Relaxed structures: Fm-3m ScS(100) on P4/mmm TiAlN2(001) [rock salt (100)]

5 cells of ScS(100) on 8 of TiAlN2(001), with [031] along [110]; the film is strained by +0.5% and +0.5% in the plane and +0.1% along its normal. The learned potential PET-MAD placed the film on the substrate, for up to three pairs of terminations. DFT then relaxed up to 6 Å on each side of the interface, with the rest of the substrate held and the rest of the film rigid, and the same atoms of each slab alone.

The interface (24 Al, 48 N, 25 S, 25 Sc and 24 Ti atoms), relaxed in r2SCAN+rVV10:
146
Lattice="5.8468 5.8468 0 -5.8468 5.8468 0 0 0 38.4" pbc="T T F"
N 1.457 1.462 7.375
N -1.466 4.386 7.375
N 1.457 4.386 7.375
N 4.38 4.386 7.375
N -1.466 7.309 7.375
N 1.457 7.309 7.375
N 4.38 7.309 7.375
N 1.457 10.232 7.375
Al 0 0.003 7.462
Al -2.924 2.926 7.462
Al 0 2.926 7.462
Al 2.923 2.926 7.462
Al -2.924 5.849 7.462
Al 0 5.849 7.462
Al 2.923 5.849 7.462
Al 0 8.773 7.462
N -0.001 0 9.54
Ti -1.462 1.462 9.534
Ti 1.461 1.462 9.534
N -2.924 2.923 9.54
N -0.001 2.923 9.54
N 2.923 2.923 9.54
Ti -4.385 4.385 9.534
Ti -1.462 4.385 9.534
Ti 1.461 4.385 9.534
Ti 4.385 4.385 9.534
N -2.924 5.846 9.54
N -0.001 5.846 9.54
N 2.923 5.846 9.54
Ti -1.462 7.308 9.534
Ti 1.461 7.308 9.534
N -0.001 8.77 9.54
Al 0 0 11.618
N -1.462 1.462 11.618
N 1.462 1.462 11.618
Al -2.923 2.923 11.618
Al 0 2.923 11.618
Al 2.923 2.923 11.618
N -4.385 4.385 11.618
N -1.462 4.385 11.618
N 1.462 4.385 11.618
N 4.385 4.385 11.618
Al -2.923 5.847 11.618
Al 0 5.847 11.618
Al 2.923 5.847 11.618
N -1.462 7.308 11.618
N 1.462 7.308 11.618
Al 0 8.77 11.618
Ti -1.448 1.461 13.732
N -2.922 2.927 13.711
N 0.003 2.924 13.711
Ti -4.383 4.4 13.736
Ti -1.463 4.4 13.738
Ti 1.463 4.369 13.738
N -5.843 5.846 13.711
N -2.923 5.849 13.686
N -0.003 5.846 13.711
N 2.922 5.843 13.712
Ti -4.366 7.31 13.739
Ti -1.481 7.307 13.739
Ti 1.448 7.308 13.732
N -2.924 8.768 13.684
N -0.004 8.77 13.711
Ti -1.465 10.217 13.735
N -1.435 1.455 15.777
Al -2.934 2.964 15.801
N -4.372 4.416 15.822
N -1.469 4.414 15.83
N 1.47 4.355 15.833
Al 2.935 5.803 15.805
N 1.435 7.314 15.775
N -1.475 10.201 15.824
Al 0.041 2.929 15.874
Al -0.038 5.84 15.871
Al -5.81 5.854 15.861
N -4.351 7.316 15.864
N -1.497 7.302 15.864
Al -0.04 8.762 15.86
Al -2.936 5.875 15.966
Al -2.912 8.744 15.972
N 2.938 5.863 17.739
N 2.909 8.754 17.735
N 0.004 0.021 17.815
Ti -1.487 1.498 17.828
N -0.013 2.935 17.849
N 0.012 5.836 17.841
Ti 1.49 7.273 17.824
N -0.003 8.747 17.815
Ti -1.486 4.344 17.983
Ti 1.486 4.43 17.997
N -2.948 5.826 18.038
N -2.9 8.789 18.044
Ti 1.401 10.189 17.988
Ti -1.403 10.273 18.001
Ti 1.432 1.486 18.14
Ti -1.431 7.283 18.139
Sc -3.293 5.551 20.463
Sc -2.58 9.027 20.46
S -0.021 10.217 20.509
S 1.068 1.893 20.626
S -2.275 3.181 20.58
S 2.227 5.543 20.572
S -1.095 6.825 20.624
Sc -0.018 4.345 20.836
Sc 4.585 6.641 20.854
Sc 1.218 7.939 20.851
Sc 1.127 2.026 23.207
Sc -2.34 3.18 23.178
S -3.52 5.531 23.2
Sc 2.301 5.542 23.177
Sc -1.165 6.698 23.205
S -2.364 9.039 23.2
Sc -0.019 10.209 23.16
S -0.019 4.362 23.311
S 4.65 6.686 23.311
S 1.159 7.883 23.31
S 1.151 2.023 25.848
S -2.357 3.192 25.848
Sc -0.019 4.362 25.848
Sc -3.527 5.531 25.848
S 2.32 5.531 25.848
S -1.188 6.701 25.848
Sc 4.659 6.7 25.848
Sc 1.151 7.87 25.848
Sc -2.357 9.039 25.848
S -0.019 10.209 25.848
S -0.021 4.357 28.389
S -3.529 5.526 28.389
S 4.657 6.695 28.389
S 1.149 7.865 28.389
S -2.36 9.034 28.389
Sc 1.15 2.019 28.469
Sc -2.358 3.188 28.469
Sc 2.32 5.527 28.469
Sc -1.188 6.696 28.469
Sc -0.019 10.204 28.469
Sc -0.021 4.357 30.85
Sc -3.529 5.526 30.85
Sc 4.656 6.695 30.85
Sc 1.148 7.865 30.85
Sc -2.36 9.034 30.85
S 1.148 2.018 31.148
S -2.36 3.187 31.148
S 2.318 5.526 31.148
S -1.19 6.695 31.148
S -0.021 10.203 31.148

The strained slab of Fm-3m ScS(100) alone (25 S and 25 Sc atoms), relaxed in r2SCAN+rVV10:
50
Lattice="5.8468 5.8468 0 -5.8468 5.8468 0 0 0 24" pbc="T T F"
S 1.152 2.007 6.654
S -2.356 3.177 6.654
S 2.322 5.515 6.654
S -1.186 6.685 6.654
S -0.017 10.193 6.654
Sc -0.017 4.346 6.982
Sc -3.525 5.515 6.982
Sc 4.66 6.685 6.982
Sc 1.152 7.854 6.982
Sc -2.356 9.023 6.982
Sc 1.153 2.008 9.324
Sc -2.355 3.178 9.324
Sc 2.322 5.516 9.324
Sc -1.186 6.686 9.324
Sc -0.016 10.194 9.324
S -0.016 4.347 9.449
S -3.524 5.516 9.449
S 4.661 6.686 9.449
S 1.153 7.855 9.449
S -2.355 9.024 9.449
S 1.154 2.012 12.003
S -2.354 3.181 12.003
Sc -0.016 4.35 12.003
Sc -3.524 5.52 12.003
S 2.323 5.52 12.003
S -1.185 6.689 12.003
Sc 4.662 6.689 12.003
Sc 1.154 7.858 12.003
Sc -2.354 9.028 12.003
S -0.016 10.197 12.003
S -0.018 4.345 14.544
S -3.526 5.514 14.544
S 4.66 6.684 14.544
S 1.152 7.853 14.544
S -2.357 9.023 14.544
Sc 1.153 2.007 14.624
Sc -2.355 3.177 14.624
Sc 2.323 5.515 14.624
Sc -1.185 6.685 14.624
Sc -0.016 10.193 14.624
Sc -0.018 4.345 17.005
Sc -3.526 5.514 17.005
Sc 4.659 6.684 17.005
Sc 1.151 7.853 17.005
Sc -2.357 9.023 17.005
S 1.151 2.006 17.303
S -2.357 3.175 17.303
S 2.321 5.514 17.303
S -1.187 6.684 17.303
S -0.018 10.192 17.303

The interface (24 Al, 48 N, 25 S, 25 Sc and 24 Ti atoms), relaxed in r2SCAN+rVV10:
146
Lattice="5.8468 5.8468 0 -5.8468 5.8468 0 0 0 38.4" pbc="T T F"
Ti 1.457 1.46 7.503
N -0.005 2.923 7.454
N 2.918 2.923 7.454
Ti -1.467 4.384 7.503
Ti 1.457 4.384 7.503
Ti 4.38 4.384 7.503
N -2.928 5.846 7.454
N -0.005 5.846 7.454
N 2.918 5.846 7.454
N 5.842 5.846 7.454
Ti -1.467 7.307 7.503
Ti 1.457 7.307 7.503
Ti 4.38 7.307 7.503
N -0.005 8.77 7.454
N 2.918 8.77 7.454
Ti 1.457 10.23 7.503
Al 0 0 9.511
N -1.463 1.462 9.511
N 1.461 1.462 9.511
Al -2.923 2.924 9.511
Al 0 2.924 9.511
Al 2.924 2.923 9.511
N -1.463 4.385 9.511
N 1.461 4.385 9.511
N 4.384 4.385 9.511
Al -2.923 5.847 9.511
Al 0 5.847 9.511
Al 2.924 5.847 9.511
N -1.463 7.309 9.511
N 1.46 7.309 9.511
Al 0 8.77 9.511
N 1.46 10.232 9.511
N 0 0 11.59
Ti -1.462 1.462 11.59
Ti 1.462 1.462 11.59
N -2.923 2.923 11.59
N 0 2.923 11.59
N 2.923 2.923 11.59
Ti -4.385 4.385 11.59
Ti -1.462 4.385 11.59
Ti 1.462 4.385 11.59
Ti 4.385 4.385 11.59
N -2.923 5.847 11.59
N 0 5.847 11.59
N 2.923 5.847 11.59
Ti -1.462 7.308 11.59
Ti 1.462 7.308 11.59
N 0 8.77 11.59
N -1.462 1.462 13.661
Al 0.006 2.935 13.706
N -4.385 4.385 13.686
N -1.465 4.398 13.693
N 1.462 4.385 13.686
Al -5.835 5.841 13.706
Al 2.918 5.835 13.706
Al -2.918 5.857 13.715
Al -0.01 5.852 13.715
N -4.372 7.312 13.693
N -1.462 7.308 13.722
N 1.448 7.305 13.692
Al -2.914 8.765 13.715
Al -0.006 8.76 13.715
Al 2.912 8.776 13.706
N -1.458 10.219 13.693
Ti -1.461 1.462 15.744
N 0.009 0.008 15.764
N -0.008 2.933 15.764
Ti -4.385 4.386 15.813
Ti -1.484 4.414 15.817
Ti 1.462 4.385 15.813
N -0.011 5.84 15.837
N 2.932 5.838 15.762
N -2.93 5.858 15.838
Ti -4.356 7.331 15.818
Ti 1.433 7.286 15.815
N -2.912 8.777 15.838
N 0.006 8.759 15.837
N 2.914 8.762 15.762
Ti -1.439 10.203 15.816
Ti -1.462 7.308 15.885
Al -0.005 0.061 17.822
Al -0.062 2.92 17.823
Al 2.984 5.852 17.818
N 4.384 7.308 17.779
Al 2.927 8.709 17.819
N 1.462 4.388 17.9
N 1.461 10.231 17.9
N 1.415 1.521 17.969
Al 2.884 2.982 17.996
N -1.52 4.338 17.966
Al -2.98 5.806 17.996
Al 0.04 5.791 17.992
N 1.508 7.252 17.962
Al 0.057 8.808 17.991
N -1.404 10.278 17.965
N -1.461 7.307 18.18
S 3.113 3.747 20.643
S -0.181 5.005 20.644
S -3.749 6.022 20.643
Sc -1.456 7.301 20.557
S 0.84 8.575 20.645
S 4.389 7.297 20.698
Sc 0.899 2.447 20.756
Sc -2.451 3.809 20.761
Sc 2.032 6.299 20.766
Sc -0.458 10.789 20.761
Sc 3.205 3.817 23.241
Sc -0.274 4.933 23.241
Sc -3.822 6.114 23.24
Sc 0.908 8.482 23.241
S 0.884 2.611 23.304
S -2.617 3.793 23.305
S 2.047 6.138 23.308
S -1.457 7.299 23.251
Sc 4.389 7.297 23.261
S -0.297 10.803 23.306
Sc 0.881 2.621 25.887
Sc -2.627 3.79 25.887
S 3.22 3.79 25.887
S -0.288 4.96 25.887
S -3.796 6.129 25.887
Sc 2.05 6.129 25.887
Sc -1.458 7.298 25.887
S 4.389 7.298 25.887
S 0.881 8.468 25.887
Sc -0.288 10.806 25.887
S 0.879 2.616 28.429
S -2.629 3.785 28.429
S 2.048 6.124 28.429
S -1.46 7.293 28.429
S -0.29 10.801 28.429
Sc 3.219 3.786 28.509
Sc -0.289 4.955 28.509
Sc -3.797 6.125 28.509
Sc 4.389 7.294 28.509
Sc 0.881 8.463 28.509
Sc 0.879 2.616 30.889
Sc -2.63 3.785 30.889
Sc 2.048 6.124 30.889
Sc -1.46 7.293 30.889
Sc -0.291 10.801 30.889
S 3.217 3.785 31.188
S -0.291 4.954 31.188
S -3.799 6.123 31.188
S 4.387 7.293 31.188
S 0.879 8.462 31.188
